Relaxed crystal structures

In(TeO3)F (P21/c), relaxed in r2SCAN+rVV10:
{"group": "P2_1/c", "cell": {"a": 8.135, "b": 5.359, "c": 7.869, "beta": 88.37}, "sites": [["In", "4e", 0.1379, 0.2277, 0.3238], ["Te", "4e", 0.2974, 0.7061, 0.1358], ["O", "4e", 0.0988, 0.5992, 0.668], ["O", "4e", 0.161, 0.0765, 0.5694], ["O", "4e", 0.2706, 0.5658, 0.3576], ["F", "4e", 0.3777, 0.0512, 0.278]]}

Te7O12F4 (C2), relaxed in r2SCAN+rVV10:
{"group": "C2", "cell": {"a": 6.785, "b": 6.761, "c": 15.156, "beta": 85.53}, "sites": [["Te", "2a", 0, 0.024, 0], ["Te", "4c", 0.9642, 0.4979, 0.1246], ["Te", "4c", -0.0314, 0.9697, 0.2535], ["Te", "4c", -0.0266, 0.4886, 0.3688], ["O", "4c", 0.9155, 0.1984, 0.0935], ["O", "4c", 0.7923, 0.5669, 0.0372], ["O", "4c", 0.7857, 0.449, 0.2256], ["O", "4c", 0.4428, 0.3037, 0.1552], ["O", "4c", 0.0074, 0.7854, 0.3426], ["O", "4c", 0.6599, 0.9423, 0.2721], ["F", "4c", 0.1694, 0.5456, 0.448], ["F", "4c", 0.0378, 0.2094, 0.3986]]}

Te7O12F4 (P1), relaxed in r2SCAN+rVV10:
{"group": "P1", "cell": {"a": 4.796, "b": 4.784, "c": 15.03, "alpha": 89.51, "beta": 83.88, "gamma": 89.71}, "sites": [["Te", "1a", 0.976, 0.024, 0], ["Te", "1a", 0.4446, 0.4806, 0.126], ["Te", "1a", 0.5583, 0.5153, 0.8741], ["Te", "1a", 0.9576, 0.9769, 0.2568], ["Te", "1a", 0.1011, 0.9629, 0.7446], ["Te", "1a", 0.4243, 0.5182, 0.3739], ["Te", "1a", 0.5928, 0.4548, 0.6271], ["O", "1a", 0.7021, 0.1298, 0.0944], ["O", "1a", 0.9028, 0.2692, 0.9053], ["O", "1a", 0.2197, 0.3659, 0.0373], ["O", "1a", 0.6481, 0.7699, 0.9623], ["O", "1a", 0.2988, 0.2663, 0.2276], ["O", "1a", 0.8011, 0.6308, 0.7716], ["O", "1a", 0.1103, 0.7687, 0.1574], ["O", "1a", 0.2768, 0.8367, 0.844], ["O", "1a", 0.1652, 0.8441, 0.3469], ["O", "1a", 0.2656, 0.7295, 0.6547], ["O", "1a", 0.6728, 0.6437, 0.2764], ["O", "1a", 0.4396, 0.245, 0.727], ["F", "1a", 0.5375, 0.7795, 0.4564], ["F", "1a", 0.3386, 0.3067, 0.5514], ["F", "1a", 0.7674, 0.3159, 0.4064], ["F", "1a", 0.8053, 0.101, 0.5989]]}

Te7O12F4 (P1), relaxed in r2SCAN:
{"group": "P1", "cell": {"a": 4.865, "b": 4.839, "c": 15.324, "alpha": 89.25, "beta": 84.66, "gamma": 89.92}, "sites": [["Te", "1a", 0.976, 0.024, 0], ["Te", "1a", 0.4485, 0.4654, 0.1247], ["Te", "1a", 0.566, 0.5188, 0.8755], ["Te", "1a", 0.979, 0.9563, 0.2533], ["Te", "1a", 0.1063, 0.9581, 0.7475], ["Te", "1a", 0.45, 0.5053, 0.3695], ["Te", "1a", 0.586, 0.4578, 0.6319], ["O", "1a", 0.7133, 0.1266, 0.0927], ["O", "1a", 0.9, 0.2663, 0.9074], ["O", "1a", 0.2293, 0.3539, 0.0364], ["O", "1a", 0.6545, 0.765, 0.963], ["O", "1a", 0.3117, 0.2479, 0.2231], ["O", "1a", 0.8039, 0.6325, 0.7761], ["O", "1a", 0.1194, 0.7505, 0.1559], ["O", "1a", 0.2852, 0.8369, 0.8447], ["O", "1a", 0.1878, 0.8249, 0.3411], ["O", "1a", 0.2596, 0.7269, 0.6595], ["O", "1a", 0.6895, 0.63, 0.274], ["O", "1a", 0.4372, 0.2433, 0.7277], ["F", "1a", 0.5598, 0.764, 0.4505], ["F", "1a", 0.3467, 0.3166, 0.5527], ["F", "1a", 0.7811, 0.3009, 0.4021], ["F", "1a", 0.8066, 0.12, 0.6033]]}

Te7O12F4 (C2/c), relaxed in r2SCAN+rVV10:
{"group": "C2/c", "cell": {"a": 6.785, "b": 6.761, "c": 30.283, "beta": 84.94}, "sites": [["Te", "4e", 0, 0.0216, 0.25], ["Te", "8f", 0.961, 0.4955, 0.3123], ["Te", "8f", 0.9629, 0.966, 0.377], ["Te", "8f", -0.0328, 0.4838, 0.435], ["O", "8f", 0.914, 0.1962, 0.2969], ["O", "8f", 0.7918, 0.5643, 0.2684], ["O", "8f", 0.7791, 0.4477, 0.3628], ["O", "8f", 0.4394, 0.302, 0.3274], ["O", "8f", 0.0006, 0.7806, 0.4212], ["O", "8f", 0.653, 0.9355, 0.3862], ["F", "8f", 0.1637, 0.5474, 0.4737], ["F", "8f", 0.0354, 0.2078, 0.4512]]}

Te7O12F4 (P1), relaxed in r2SCAN+rVV10:
{"group": "P1", "cell": {"a": 4.791, "b": 17.202, "c": 4.394, "alpha": 89.1, "beta": 90.18, "gamma": 86.38}, "sites": [["Te", "1a", 0.475, 0.1993, 0.871], ["Te", "1a", -0.0085, 0.3024, 0.3598], ["Te", "1a", 0.4606, 0.4518, 0.6069], ["Te", "1a", 0.8907, 0.554, 0.1008], ["Te", "1a", 0.3476, 0.7042, 0.8368], ["Te", "1a", -0.1232, 0.8072, 0.3306], ["Te", "1a", 0.3566, 0.9593, 0.545], ["O", "1a", 0.1747, 0.3932, 0.3046], ["O", "1a", 0.6856, 0.3597, 0.657], ["O", "1a", 0.6542, 0.6429, 0.142], ["O", "1a", 0.1617, 0.613, 0.79], ["O", "1a", 0.078, 0.8944, 0.2808], ["O", "1a", 0.5702, 0.8679, 0.6241], ["O", "1a", 0.3536, 0.2356, 0.2538], ["O", "1a", 0.1166, 0.2691, 0.755], ["O", "1a", 0.569, 0.4828, 0.2081], ["O", "1a", 0.784, 0.5195, 0.7071], ["O", "1a", 0.224, 0.7336, 0.2335], ["O", "1a", -0.0074, 0.7724, 0.7301], ["F", "1a", 0.7105, 0.1303, 0.1298], ["F", "1a", 0.2353, 0.1178, 0.834], ["F", "1a", 0.6803, 0.0188, 0.6145], ["F", "1a", 0.4731, 0.9745, 0.1366]]}

Te3O5F2 (P21), relaxed in r2SCAN+rVV10:
{"group": "P2_1", "cell": {"a": 4.968, "b": 4.602, "c": 12.712, "beta": 84.09}, "sites": [["Te", "2a", 0.2023, 0.511, 0.0725], ["Te", "2a", 0.6508, 0.9584, 0.2274], ["Te", "2a", 0.1811, 0.4419, 0.3707], ["O", "2a", 0.8645, 0.2752, 0.0368], ["O", "2a", 0.9737, 0.6603, 0.1884], ["O", "2a", 0.4988, 0.8359, 0.1055], ["O", "2a", 0.5266, 0.6674, 0.3234], ["O", "2a", 0.2785, 0.1884, 0.2565], ["F", "2a", 0.4172, 0.2598, 0.4552], ["F", "2a", 0.9439, 0.1014, 0.4247]]}

Te3O5F2 (P21), relaxed in r2SCAN+rVV10:
{"group": "P2_1", "cell": {"a": 4.997, "b": 4.56, "c": 25.525, "beta": 84.22}, "sites": [["Te", "2a", 0.7588, 0.4812, 0.0372], ["Te", "2a", 0.2157, 0.0209, 0.1134], ["Te", "2a", 0.6187, 0.5138, 0.1867], ["Te", "2a", 0.0703, 0.958, 0.2633], ["Te", "2a", 0.6106, 0.4363, 0.3362], ["Te", "2a", 0.2321, 0.9083, 0.4661], ["O", "2a", 0.1257, 0.7091, 0.0161], ["O", "2a", 0.4552, 0.1662, 0.0574], ["O", "2a", 0.9359, 0.3481, 0.0947], ["O", "2a", 0.5534, 0.7831, 0.133], ["O", "2a", 0.2769, 0.2816, 0.169], ["O", "2a", 0.9197, 0.8334, 0.2026], ["O", "2a", 0.3957, 0.6639, 0.2446], ["O", "2a", 0.6936, 0.1814, 0.2788], ["O", "2a", 0.9525, 0.6592, 0.3102], ["O", "2a", 0.8698, 0.1188, 0.4837], ["F", "2a", 0.8564, 0.248, 0.3754], ["F", "2a", 0.38, 0.1, 0.3664], ["F", "2a", 1.0432, 0.73, 0.4156], ["F", "2a", 0.511, 0.6005, 0.4404]]}

Te3O5F2 (P21), relaxed in r2SCAN+rVV10:
{"group": "P2_1", "cell": {"a": 8.935, "b": 4.749, "c": 7.589, "beta": 73.76}, "sites": [["Te", "2a", 0.1238, 0.524, 0.0906], ["Te", "2a", 0.3919, 0.9662, 0.2475], ["Te", "2a", 0.1478, 0.4992, 0.5771], ["O", "2a", 0.9415, 0.222, 0.0899], ["O", "2a", 0.3297, 0.7664, 0.4701], ["O", "2a", 0.2188, 0.2754, 0.3671], ["O", "2a", 0.2379, 0.8847, 0.1299], ["O", "2a", 0.0244, 0.1248, 0.6863], ["F", "2a", 0.4944, 0.6149, 0.126], ["F", "2a", 0.2912, 0.3574, 0.6994]]}
